Relaxed structures from a DFT study of the reaction Sb2(g) → Sb2* (adsorption of a growth species) on clean Si(001)-2×1, with its top layer of As

They can include metastable forms and reference structures, such as a clean host or a free molecule. Learned potentials proposed many of the starting structures, and made any amorphous part.

A slab (As16H32Sb2Si96), relaxed in r2SCAN+rVV10 with the first 64 atoms held:
146
Lattice="15.3748 0 0 0 15.3748 0 0 0 25" pbc="T T F"
H 1.922 0.789 6
H 5.766 0.789 6
H 9.609 0.789 6
H 13.453 0.789 6
H 1.922 3.055 6
H 5.766 3.055 6
H 9.609 3.055 6
H 13.453 3.055 6
H 1.922 4.633 6
H 5.766 4.633 6
H 9.609 4.633 6
H 13.453 4.633 6
H 1.922 6.899 6
H 5.766 6.899 6
H 9.609 6.899 6
H 13.453 6.899 6
H 1.922 8.476 6
H 5.766 8.476 6
H 9.609 8.476 6
H 13.453 8.476 6
H 1.922 10.742 6
H 5.766 10.742 6
H 9.609 10.742 6
H 13.453 10.742 6
H 1.922 12.32 6
H 5.766 12.32 6
H 9.609 12.32 6
H 13.453 12.32 6
H 1.922 14.586 6
H 5.766 14.586 6
H 9.609 14.586 6
H 13.453 14.586 6
Si 1.922 1.922 6.968
Si 5.766 1.922 6.968
Si 9.609 1.922 6.968
Si 13.453 1.922 6.968
Si 1.922 5.766 6.968
Si 5.766 5.766 6.968
Si 9.609 5.766 6.968
Si 13.453 5.766 6.968
Si 1.922 9.609 6.968
Si 5.766 9.609 6.968
Si 9.609 9.609 6.968
Si 13.453 9.609 6.968
Si 1.922 13.453 6.968
Si 5.766 13.453 6.968
Si 9.609 13.453 6.968
Si 13.453 13.453 6.968
Si 0 1.922 8.327
Si 3.844 1.922 8.327
Si 7.687 1.922 8.327
Si 11.531 1.922 8.327
Si 0 5.766 8.327
Si 3.844 5.766 8.327
Si 7.687 5.766 8.327
Si 11.531 5.766 8.327
Si 0 9.609 8.327
Si 3.844 9.609 8.327
Si 7.687 9.609 8.327
Si 11.531 9.609 8.327
Si 0 13.453 8.327
Si 3.844 13.453 8.327
Si 7.687 13.453 8.327
Si 11.531 13.453 8.327
Si 11.539 0.004 9.677
Si 15.367 0.004 9.677
Si 3.864 3.849 9.7
Si 7.667 3.849 9.7
Si 11.539 3.84 9.677
Si 15.366 3.84 9.677
Si 3.854 7.69 9.696
Si 7.677 7.69 9.696
Si 11.543 7.679 9.664
Si 15.363 7.679 9.664
Si 3.854 11.528 9.696
Si 7.678 11.528 9.696
Si 11.543 11.539 9.663
Si 15.363 11.539 9.663
Si 3.864 15.369 9.7
Si 7.667 15.369 9.7
Si 1.916 3.899 11.012
Si 9.615 3.898 11.013
Si 13.453 7.616 11.025
Si 1.898 7.731 11.008
Si 9.633 7.731 11.008
Si 1.899 11.488 11.008
Si 9.633 11.488 11.008
Si 13.453 11.602 11.025
Si 1.916 15.32 11.013
Si 9.615 15.32 11.013
Si 5.766 0.025 11.127
Si 13.453 0.071 11.051
Si 5.765 3.818 11.128
Si 13.453 3.772 11.051
Si 5.765 7.659 11.098
Si 5.766 11.559 11.098
Si 1.918 1.922 12.245
Si 9.613 1.922 12.245
Si 13.453 9.609 12.234
Si 13.453 5.658 12.394
Si 1.896 5.85 12.365
Si 9.635 5.85 12.365
Si 1.837 9.61 12.421
Si 5.766 9.609 12.419
Si 9.694 9.609 12.421
Si 1.896 13.369 12.365
Si 9.635 13.369 12.365
Si 13.453 13.56 12.394
Si 13.453 1.922 12.541
Si 5.766 5.726 12.512
Si 5.766 13.493 12.512
Si 5.765 1.922 12.579
Si 0.155 1.922 13.744
Si 11.376 1.922 13.744
Si 11.535 5.768 13.743
Si 15.37 5.768 13.743
Si 3.792 9.61 13.707
Si 7.74 9.609 13.707
Si 11.698 9.609 13.728
Si 15.208 9.61 13.728
Si 11.536 13.45 13.743
Si 15.37 13.451 13.743
Si 3.666 1.922 13.764
Si 7.865 1.922 13.764
Si 3.756 5.778 13.785
Si 7.775 5.778 13.786
Si 3.756 13.441 13.786
Si 7.775 13.441 13.785
As 12.157 7.678 15.148
As 14.749 7.679 15.148
As 12.156 11.54 15.148
As 14.75 11.54 15.147
As 0.6 3.858 15.166
As 3.17 3.855 15.186
As 8.361 3.855 15.187
As 10.931 3.858 15.166
As 3.523 7.754 15.185
As 8.008 7.754 15.186
As 3.523 11.465 15.186
As 8.008 11.465 15.185
As 0.6 15.36 15.166
As 3.17 15.364 15.186
As 8.361 15.364 15.186
As 10.931 15.36 15.166
Sb 5.766 8.135 16.602
Sb 5.766 11.085 16.602

A slab (As16H32Sb2Si96), relaxed in r2SCAN+rVV10 with the first 64 atoms held:
146
Lattice="15.3748 0 0 0 15.3748 0 0 0 25" pbc="T T F"
H 1.922 0.789 6
H 5.766 0.789 6
H 9.609 0.789 6
H 13.453 0.789 6
H 1.922 3.055 6
H 5.766 3.055 6
H 9.609 3.055 6
H 13.453 3.055 6
H 1.922 4.633 6
H 5.766 4.633 6
H 9.609 4.633 6
H 13.453 4.633 6
H 1.922 6.899 6
H 5.766 6.899 6
H 9.609 6.899 6
H 13.453 6.899 6
H 1.922 8.476 6
H 5.766 8.476 6
H 9.609 8.476 6
H 13.453 8.476 6
H 1.922 10.742 6
H 5.766 10.742 6
H 9.609 10.742 6
H 13.453 10.742 6
H 1.922 12.32 6
H 5.766 12.32 6
H 9.609 12.32 6
H 13.453 12.32 6
H 1.922 14.586 6
H 5.766 14.586 6
H 9.609 14.586 6
H 13.453 14.586 6
Si 1.922 1.922 6.968
Si 5.766 1.922 6.968
Si 9.609 1.922 6.968
Si 13.453 1.922 6.968
Si 1.922 5.766 6.968
Si 5.766 5.766 6.968
Si 9.609 5.766 6.968
Si 13.453 5.766 6.968
Si 1.922 9.609 6.968
Si 5.766 9.609 6.968
Si 9.609 9.609 6.968
Si 13.453 9.609 6.968
Si 1.922 13.453 6.968
Si 5.766 13.453 6.968
Si 9.609 13.453 6.968
Si 13.453 13.453 6.968
Si 0 1.922 8.327
Si 3.844 1.922 8.327
Si 7.687 1.922 8.327
Si 11.531 1.922 8.327
Si 0 5.766 8.327
Si 3.844 5.766 8.327
Si 7.687 5.766 8.327
Si 11.531 5.766 8.327
Si 0 9.609 8.327
Si 3.844 9.609 8.327
Si 7.687 9.609 8.327
Si 11.531 9.609 8.327
Si 0 13.453 8.327
Si 3.844 13.453 8.327
Si 7.687 13.453 8.327
Si 11.531 13.453 8.327
Si 3.852 0.003 9.677
Si 7.679 0.004 9.677
Si 3.852 3.84 9.677
Si 7.679 3.84 9.677
Si 11.551 3.849 9.7
Si 15.354 3.849 9.7
Si 3.855 7.679 9.664
Si 7.675 7.679 9.664
Si 11.541 7.69 9.696
Si 15.365 7.69 9.696
Si 3.856 11.539 9.663
Si 7.675 11.539 9.663
Si 11.541 11.528 9.696
Si 15.365 11.528 9.696
Si 11.551 15.369 9.7
Si 15.355 15.37 9.7
Si 1.927 3.899 11.013
Si 9.603 3.899 11.013
Si 5.765 7.616 11.025
Si 1.945 7.731 11.009
Si 9.585 7.731 11.009
Si 1.945 11.487 11.008
Si 9.585 11.487 11.009
Si 5.765 11.602 11.024
Si 1.927 15.32 11.013
Si 9.604 15.32 11.013
Si 13.453 0.025 11.128
Si 5.766 0.071 11.051
Si 5.765 3.773 11.05
Si 13.453 3.818 11.127
Si 13.453 7.659 11.097
Si 13.453 11.559 11.097
Si 1.926 1.922 12.245
Si 9.606 1.922 12.245
Si 5.765 9.61 12.233
Si 5.765 5.658 12.394
Si 1.948 5.85 12.365
Si 9.584 5.85 12.366
Si 2.007 9.609 12.422
Si 9.524 9.608 12.423
Si 13.453 9.609 12.419
Si 1.947 13.369 12.365
Si 9.583 13.369 12.365
Si 5.765 13.56 12.393
Si 5.766 1.922 12.541
Si 13.453 5.725 12.511
Si 13.453 13.492 12.511
Si 13.453 1.922 12.579
Si 3.688 1.922 13.744
Si 7.843 1.922 13.745
Si 3.849 5.768 13.744
Si 7.682 5.768 13.744
Si 0.052 9.609 13.708
Si 4.012 9.61 13.728
Si 7.518 9.61 13.729
Si 11.479 9.61 13.707
Si 3.848 13.451 13.742
Si 7.682 13.45 13.742
Si 0.178 1.922 13.764
Si 11.354 1.922 13.764
Si 0.088 5.776 13.786
Si 11.444 5.776 13.785
Si 0.087 13.441 13.786
Si 11.443 13.441 13.785
As 4.47 7.68 15.15
As 4.47 11.539 15.148
As 7.061 11.54 15.148
As 0.674 3.854 15.187
As 3.244 3.858 15.167
As 8.289 3.857 15.168
As 10.859 3.854 15.186
As 7.06 7.681 15.15
As 0.318 7.752 15.186
As 11.212 7.753 15.184
As 0.321 11.465 15.186
As 11.21 11.465 15.185
As 0.674 15.364 15.186
As 3.244 15.36 15.165
As 8.287 15.36 15.165
As 10.857 15.364 15.186
Sb 13.453 8.132 16.606
Sb 13.452 11.086 16.603

A slab (As16H32Sb2Si96), relaxed in r2SCAN+rVV10 with the first 64 atoms held:
146
Lattice="15.3748 0 0 0 15.3748 0 0 0 25" pbc="T T F"
H 1.922 0.789 6
H 5.766 0.789 6
H 9.609 0.789 6
H 13.453 0.789 6
H 1.922 3.055 6
H 5.766 3.055 6
H 9.609 3.055 6
H 13.453 3.055 6
H 1.922 4.633 6
H 5.766 4.633 6
H 9.609 4.633 6
H 13.453 4.633 6
H 1.922 6.899 6
H 5.766 6.899 6
H 9.609 6.899 6
H 13.453 6.899 6
H 1.922 8.476 6
H 5.766 8.476 6
H 9.609 8.476 6
H 13.453 8.476 6
H 1.922 10.742 6
H 5.766 10.742 6
H 9.609 10.742 6
H 13.453 10.742 6
H 1.922 12.32 6
H 5.766 12.32 6
H 9.609 12.32 6
H 13.453 12.32 6
H 1.922 14.586 6
H 5.766 14.586 6
H 9.609 14.586 6
H 13.453 14.586 6
Si 1.922 1.922 6.968
Si 5.766 1.922 6.968
Si 9.609 1.922 6.968
Si 13.453 1.922 6.968
Si 1.922 5.766 6.968
Si 5.766 5.766 6.968
Si 9.609 5.766 6.968
Si 13.453 5.766 6.968
Si 1.922 9.609 6.968
Si 5.766 9.609 6.968
Si 9.609 9.609 6.968
Si 13.453 9.609 6.968
Si 1.922 13.453 6.968
Si 5.766 13.453 6.968
Si 9.609 13.453 6.968
Si 13.453 13.453 6.968
Si 0 1.922 8.327
Si 3.844 1.922 8.327
Si 7.687 1.922 8.327
Si 11.531 1.922 8.327
Si 0 5.766 8.327
Si 3.844 5.766 8.327
Si 7.687 5.766 8.327
Si 11.531 5.766 8.327
Si 0 9.609 8.327
Si 3.844 9.609 8.327
Si 7.687 9.609 8.327
Si 11.531 9.609 8.327
Si 0 13.453 8.327
Si 3.844 13.453 8.327
Si 7.687 13.453 8.327
Si 11.531 13.453 8.327
Si 3.879 0.002 9.691
Si 15.34 0.002 9.69
Si 3.883 3.842 9.685
Si 7.656 3.84 9.678
Si 11.573 3.845 9.688
Si 15.323 3.838 9.683
Si 3.878 7.686 9.684
Si 7.655 7.691 9.678
Si 11.568 7.691 9.68
Si 15.33 7.69 9.682
Si 3.887 11.53 9.686
Si 7.652 11.532 9.682
Si 11.576 11.529 9.688
Si 15.331 11.531 9.685
Si 7.651 15.373 9.682
Si 11.567 15.372 9.679
Si 9.609 0.011 10.945
Si 1.913 3.826 10.933
Si 9.609 3.851 10.946
Si 1.915 7.668 10.945
Si 9.611 7.686 10.944
Si 1.92 11.536 10.939
Si 9.611 11.53 10.942
Si 1.925 0.029 10.967
Si 5.777 3.83 11.13
Si 5.771 7.693 11.125
Si 13.447 7.693 11.138
Si 5.773 11.54 11.145
Si 5.772 15.369 11.139
Si 13.445 15.368 11.132
Si 13.449 3.843 11.159
Si 13.458 11.53 11.159
Si 1.863 5.736 12.24
Si 1.916 9.601 12.23
Si 9.615 9.607 12.243
Si 1.921 13.461 12.238
Si 9.612 13.457 12.233
Si 9.61 1.934 12.252
Si 1.91 1.95 12.3
Si 9.608 5.77 12.252
Si 13.442 1.897 12.549
Si 5.809 5.766 12.511
Si 5.807 9.613 12.548
Si 5.782 1.906 12.551
Si 13.441 5.787 12.554
Si 13.458 9.603 12.571
Si 5.774 13.456 12.57
Si 13.452 13.457 12.565
Si 3.719 5.677 13.625
Si 3.712 9.694 13.693
Si 3.679 13.466 13.747
Si 11.362 13.459 13.748
Si 3.73 1.905 13.767
Si 7.847 1.925 13.756
Si 11.374 1.936 13.755
Si 0.11 1.967 13.778
Si 0.111 5.706 13.786
Si 7.843 5.786 13.761
Si 11.374 5.763 13.751
Si 0.177 9.591 13.767
Si 7.869 9.606 13.77
Si 11.37 9.602 13.754
Si 0.168 13.466 13.75
Si 7.864 13.458 13.751
As 3.254 7.632 14.926
As 3.32 3.883 15.149
As 0.633 0.016 15.175
As 3.196 0 15.19
As 8.332 0.005 15.181
As 10.89 0.007 15.175
As 0.264 3.833 15.241
As 8.288 3.866 15.172
As 10.945 3.852 15.183
As 0.657 7.657 15.196
As 8.328 7.689 15.209
As 10.91 7.685 15.175
As 0.648 11.532 15.176
As 3.206 11.54 15.182
As 8.338 11.538 15.182
As 10.896 11.533 15.175
Sb 5.46 4.497 16.612
Sb 4.793 7.122 17.031

A slab (As16H32Sb2Si96), relaxed in r2SCAN+rVV10 with the first 64 atoms held:
146
Lattice="15.3748 0 0 0 15.3748 0 0 0 25" pbc="T T F"
H 1.922 0.789 6
H 5.766 0.789 6
H 9.609 0.789 6
H 13.453 0.789 6
H 1.922 3.055 6
H 5.766 3.055 6
H 9.609 3.055 6
H 13.453 3.055 6
H 1.922 4.633 6
H 5.766 4.633 6
H 9.609 4.633 6
H 13.453 4.633 6
H 1.922 6.899 6
H 5.766 6.899 6
H 9.609 6.899 6
H 13.453 6.899 6
H 1.922 8.476 6
H 5.766 8.476 6
H 9.609 8.476 6
H 13.453 8.476 6
H 1.922 10.742 6
H 5.766 10.742 6
H 9.609 10.742 6
H 13.453 10.742 6
H 1.922 12.32 6
H 5.766 12.32 6
H 9.609 12.32 6
H 13.453 12.32 6
H 1.922 14.586 6
H 5.766 14.586 6
H 9.609 14.586 6
H 13.453 14.586 6
Si 1.922 1.922 6.968
Si 5.766 1.922 6.968
Si 9.609 1.922 6.968
Si 13.453 1.922 6.968
Si 1.922 5.766 6.968
Si 5.766 5.766 6.968
Si 9.609 5.766 6.968
Si 13.453 5.766 6.968
Si 1.922 9.609 6.968
Si 5.766 9.609 6.968
Si 9.609 9.609 6.968
Si 13.453 9.609 6.968
Si 1.922 13.453 6.968
Si 5.766 13.453 6.968
Si 9.609 13.453 6.968
Si 13.453 13.453 6.968
Si 0 1.922 8.327
Si 3.844 1.922 8.327
Si 7.687 1.922 8.327
Si 11.531 1.922 8.327
Si 0 5.766 8.327
Si 3.844 5.766 8.327
Si 7.687 5.766 8.327
Si 11.531 5.766 8.327
Si 0 9.609 8.327
Si 3.844 9.609 8.327
Si 7.687 9.609 8.327
Si 11.531 9.609 8.327
Si 0 13.453 8.327
Si 3.844 13.453 8.327
Si 7.687 13.453 8.327
Si 11.531 13.453 8.327
Si 3.888 0 9.684
Si 7.654 0.003 9.68
Si 11.584 0.003 9.678
Si 15.343 -0.001 9.686
Si 3.887 3.843 9.684
Si 7.644 3.844 9.684
Si 11.573 3.844 9.683
Si 15.332 3.843 9.683
Si 3.877 7.685 9.68
Si 7.643 7.688 9.684
Si 11.563 7.689 9.687
Si 15.323 7.685 9.678
Si 3.886 11.531 9.685
Si 7.646 11.531 9.685
Si 11.571 11.53 9.688
Si 15.335 11.532 9.688
Si 9.622 0.011 10.925
Si 1.922 3.836 10.934
Si 9.609 3.852 10.935
Si 1.91 7.678 10.927
Si 9.6 7.704 10.949
Si 1.926 11.526 10.944
Si 9.605 11.534 10.944
Si 1.931 15.359 10.949
Si 5.774 0.009 11.14
Si 13.462 0.003 11.145
Si 13.453 3.844 11.149
Si 5.757 7.679 11.139
Si 13.445 7.685 11.146
Si 5.765 3.844 11.152
Si 5.766 11.53 11.15
Si 13.453 11.531 11.152
Si 1.926 1.914 12.234
Si 9.615 1.928 12.229
Si 1.916 5.759 12.228
Si 9.604 5.774 12.236
Si 1.902 9.595 12.226
Si 9.632 13.468 12.222
Si 9.585 9.625 12.265
Si 1.944 13.437 12.263
Si 5.745 9.595 12.549
Si 5.784 13.466 12.549
Si 5.77 1.923 12.568
Si 13.458 1.922 12.565
Si 5.761 5.765 12.569
Si 13.448 5.765 12.564
Si 13.442 9.603 12.561
Si 13.467 13.46 12.561
Si 0.173 1.915 13.747
Si 7.863 1.925 13.743
Si 11.367 1.928 13.742
Si 0.163 5.76 13.742
Si 3.667 5.761 13.742
Si 11.358 5.772 13.747
Si 0.15 9.604 13.746
Si 3.669 9.558 13.721
Si 7.865 13.511 13.715
Si 11.384 13.462 13.743
Si 3.678 1.923 13.75
Si 7.853 5.764 13.752
Si 7.801 9.559 13.764
Si 11.36 9.62 13.756
Si 0.173 13.439 13.758
Si 3.726 13.495 13.76
As 3.217 11.503 15.099
As 8.335 11.559 15.083
As 3.209 0.013 15.199
As 8.341 0.011 15.185
As 10.904 0.008 15.17
As 0.64 3.84 15.171
As 3.198 3.844 15.173
As 8.332 3.842 15.174
As 10.89 3.848 15.171
As 0.626 7.68 15.169
As 3.189 7.675 15.183
As 8.324 7.672 15.206
As 10.887 7.693 15.179
As 0.589 11.512 15.185
As 10.95 11.553 15.18
As 0.647 15.369 15.178
Sb 4.879 10.574 17.179
Sb 6.819 12.318 17.285

A slab (As16H32Sb2Si96), relaxed in r2SCAN+rVV10 with the first 64 atoms held:
146
Lattice="15.3748 0 0 0 15.3748 0 0 0 25" pbc="T T F"
H 1.922 0.789 6
H 5.766 0.789 6
H 9.609 0.789 6
H 13.453 0.789 6
H 1.922 3.055 6
H 5.766 3.055 6
H 9.609 3.055 6
H 13.453 3.055 6
H 1.922 4.633 6
H 5.766 4.633 6
H 9.609 4.633 6
H 13.453 4.633 6
H 1.922 6.899 6
H 5.766 6.899 6
H 9.609 6.899 6
H 13.453 6.899 6
H 1.922 8.476 6
H 5.766 8.476 6
H 9.609 8.476 6
H 13.453 8.476 6
H 1.922 10.742 6
H 5.766 10.742 6
H 9.609 10.742 6
H 13.453 10.742 6
H 1.922 12.32 6
H 5.766 12.32 6
H 9.609 12.32 6
H 13.453 12.32 6
H 1.922 14.586 6
H 5.766 14.586 6
H 9.609 14.586 6
H 13.453 14.586 6
Si 1.922 1.922 6.968
Si 5.766 1.922 6.968
Si 9.609 1.922 6.968
Si 13.453 1.922 6.968
Si 1.922 5.766 6.968
Si 5.766 5.766 6.968
Si 9.609 5.766 6.968
Si 13.453 5.766 6.968
Si 1.922 9.609 6.968
Si 5.766 9.609 6.968
Si 9.609 9.609 6.968
Si 13.453 9.609 6.968
Si 1.922 13.453 6.968
Si 5.766 13.453 6.968
Si 9.609 13.453 6.968
Si 13.453 13.453 6.968
Si 0 1.922 8.327
Si 3.844 1.922 8.327
Si 7.687 1.922 8.327
Si 11.531 1.922 8.327
Si 0 5.766 8.327
Si 3.844 5.766 8.327
Si 7.687 5.766 8.327
Si 11.531 5.766 8.327
Si 0 9.609 8.327
Si 3.844 9.609 8.327
Si 7.687 9.609 8.327
Si 11.531 9.609 8.327
Si 0 13.453 8.327
Si 3.844 13.453 8.327
Si 7.687 13.453 8.327
Si 11.531 13.453 8.327
Si 3.887 0 9.684
Si 7.645 0 9.684
Si 11.574 0 9.683
Si 15.332 0 9.683
Si 3.877 3.841 9.68
Si 7.643 3.844 9.684
Si 11.563 3.845 9.686
Si 15.322 3.841 9.678
Si 3.886 7.687 9.685
Si 7.645 7.687 9.685
Si 11.571 7.686 9.688
Si 15.335 7.689 9.688
Si 3.888 11.531 9.684
Si 7.654 11.534 9.68
Si 11.583 11.534 9.678
Si 15.343 11.529 9.687
Si 9.609 0.008 10.934
Si 1.909 3.833 10.926
Si 9.6 3.86 10.949
Si 1.926 7.684 10.944
Si 9.605 7.692 10.944
Si 1.931 11.514 10.949
Si 9.622 11.541 10.927
Si 1.922 15.366 10.935
Si 13.453 0 11.149
Si 5.757 3.835 11.139
Si 13.444 3.841 11.145
Si 5.774 11.54 11.139
Si 13.461 11.533 11.145
Si 5.766 0 11.152
Si 5.765 7.688 11.15
Si 13.453 7.687 11.152
Si 1.916 1.915 12.228
Si 9.605 1.93 12.235
Si 1.9 5.751 12.223
Si 9.63 9.623 12.225
Si 1.927 13.444 12.235
Si 9.615 13.459 12.228
Si 9.587 5.782 12.264
Si 1.946 9.593 12.265
Si 5.747 5.751 12.549
Si 5.786 9.624 12.55
Si 5.761 1.921 12.568
Si 13.448 1.921 12.565
Si 13.439 5.758 12.56
Si 13.465 9.616 12.561
Si 5.77 13.454 12.568
Si 13.458 13.454 12.564
Si 0.164 1.916 13.742
Si 3.668 1.918 13.742
Si 11.358 1.929 13.747
Si 3.667 5.709 13.716
Si 0.148 5.757 13.744
Si 11.382 9.615 13.746
Si 7.863 9.662 13.72
Si 0.173 13.446 13.747
Si 7.864 13.457 13.742
Si 11.367 13.458 13.742
Si 7.853 1.921 13.751
Si 7.803 5.722 13.762
Si 11.358 5.779 13.758
Si 0.172 9.597 13.757
Si 3.73 9.657 13.764
Si 3.679 13.454 13.751
As 3.202 7.658 15.086
As 8.316 7.716 15.095
As 3.199 0.001 15.173
As 8.333 -0.001 15.173
As 10.89 0.004 15.171
As 0.627 3.836 15.169
As 3.19 3.832 15.184
As 8.322 3.83 15.201
As 10.884 3.849 15.179
As 0.581 7.666 15.182
As 10.946 7.707 15.185
As 0.645 11.525 15.179
As 3.208 11.546 15.205
As 8.341 11.544 15.183
As 10.905 11.539 15.169
As 0.641 15.371 15.171
Sb 6.695 8.595 17.21
Sb 4.743 6.86 17.261

A slab (As16H32Sb2Si96), relaxed in r2SCAN+rVV10 with the first 64 atoms held:
146
Lattice="15.3748 0 0 0 15.3748 0 0 0 25" pbc="T T F"
H 1.922 0.789 6
H 5.766 0.789 6
H 9.609 0.789 6
H 13.453 0.789 6
H 1.922 3.055 6
H 5.766 3.055 6
H 9.609 3.055 6
H 13.453 3.055 6
H 1.922 4.633 6
H 5.766 4.633 6
H 9.609 4.633 6
H 13.453 4.633 6
H 1.922 6.899 6
H 5.766 6.899 6
H 9.609 6.899 6
H 13.453 6.899 6
H 1.922 8.476 6
H 5.766 8.476 6
H 9.609 8.476 6
H 13.453 8.476 6
H 1.922 10.742 6
H 5.766 10.742 6
H 9.609 10.742 6
H 13.453 10.742 6
H 1.922 12.32 6
H 5.766 12.32 6
H 9.609 12.32 6
H 13.453 12.32 6
H 1.922 14.586 6
H 5.766 14.586 6
H 9.609 14.586 6
H 13.453 14.586 6
Si 1.922 1.922 6.968
Si 5.766 1.922 6.968
Si 9.609 1.922 6.968
Si 13.453 1.922 6.968
Si 1.922 5.766 6.968
Si 5.766 5.766 6.968
Si 9.609 5.766 6.968
Si 13.453 5.766 6.968
Si 1.922 9.609 6.968
Si 5.766 9.609 6.968
Si 9.609 9.609 6.968
Si 13.453 9.609 6.968
Si 1.922 13.453 6.968
Si 5.766 13.453 6.968
Si 9.609 13.453 6.968
Si 13.453 13.453 6.968
Si 0 1.922 8.327
Si 3.844 1.922 8.327
Si 7.687 1.922 8.327
Si 11.531 1.922 8.327
Si 0 5.766 8.327
Si 3.844 5.766 8.327
Si 7.687 5.766 8.327
Si 11.531 5.766 8.327
Si 0 9.609 8.327
Si 3.844 9.609 8.327
Si 7.687 9.609 8.327
Si 11.531 9.609 8.327
Si 0 13.453 8.327
Si 3.844 13.453 8.327
Si 7.687 13.453 8.327
Si 11.531 13.453 8.327
Si 11.564 0.001 9.684
Si 3.886 3.842 9.688
Si 7.635 3.849 9.682
Si 11.57 3.845 9.684
Si 15.345 3.847 9.677
Si 3.879 7.689 9.68
Si 7.653 7.685 9.69
Si 11.566 7.685 9.691
Si 15.34 7.689 9.682
Si 3.888 11.533 9.689
Si 7.645 11.531 9.685
Si 11.574 11.532 9.687
Si 15.34 11.529 9.682
Si 3.881 15.371 9.681
Si 7.642 15.372 9.682
Si 15.344 15.371 9.677
Si 1.924 0.001 10.945
Si 9.6 0.019 10.946
Si 1.922 3.835 10.947
Si 9.599 3.862 10.931
Si 1.922 7.673 10.948
Si 1.924 11.532 10.943
Si 9.608 11.531 10.942
Si 9.611 7.66 10.968
Si 13.465 3.857 11.126
Si 5.758 7.694 11.132
Si 13.459 7.696 11.136
Si 13.461 11.522 11.144
Si 5.759 15.369 11.138
Si 13.458 15.365 11.121
Si 5.762 3.845 11.159
Si 5.77 11.533 11.159
Si 9.547 1.954 12.238
Si 1.925 9.604 12.233
Si 9.609 9.604 12.238
Si 1.927 13.455 12.245
Si 9.602 13.464 12.235
Si 1.924 1.917 12.255
Si 1.922 5.749 12.257
Si 9.596 5.737 12.299
Si 13.5 1.918 12.502
Si 5.754 5.79 12.549
Si 13.47 5.783 12.543
Si 13.495 13.448 12.547
Si 5.755 1.901 12.555
Si 5.765 9.605 12.565
Si 13.462 9.606 12.569
Si 5.771 13.459 12.571
Si 11.411 2.004 13.609
Si 3.675 9.602 13.749
Si 11.367 9.597 13.747
Si 11.403 13.372 13.695
Si 0.152 1.897 13.756
Si 3.691 1.925 13.755
Si 7.798 1.981 13.793
Si 3.687 5.746 13.761
Si 7.797 5.72 13.78
Si 0.152 5.762 13.756
Si 11.42 5.786 13.759
Si 0.176 9.604 13.751
Si 7.856 9.599 13.751
Si 0.18 13.456 13.771
Si 3.685 13.46 13.754
Si 7.863 13.477 13.773
As 10.964 0.061 14.926
As 11.045 3.802 15.129
As 0.635 0 15.212
As 3.226 0.002 15.175
As 8.339 0.033 15.203
As 0.572 3.815 15.169
As 3.266 3.833 15.192
As 7.943 3.856 15.245
As 0.644 7.682 15.182
As 3.202 7.679 15.176
As 8.322 7.673 15.175
As 10.885 7.686 15.189
As 0.651 11.524 15.184
As 3.209 11.528 15.174
As 8.335 11.534 15.178
As 10.893 11.524 15.182
Sb 13.183 3.249 16.592
Sb 12.626 0.55 16.921
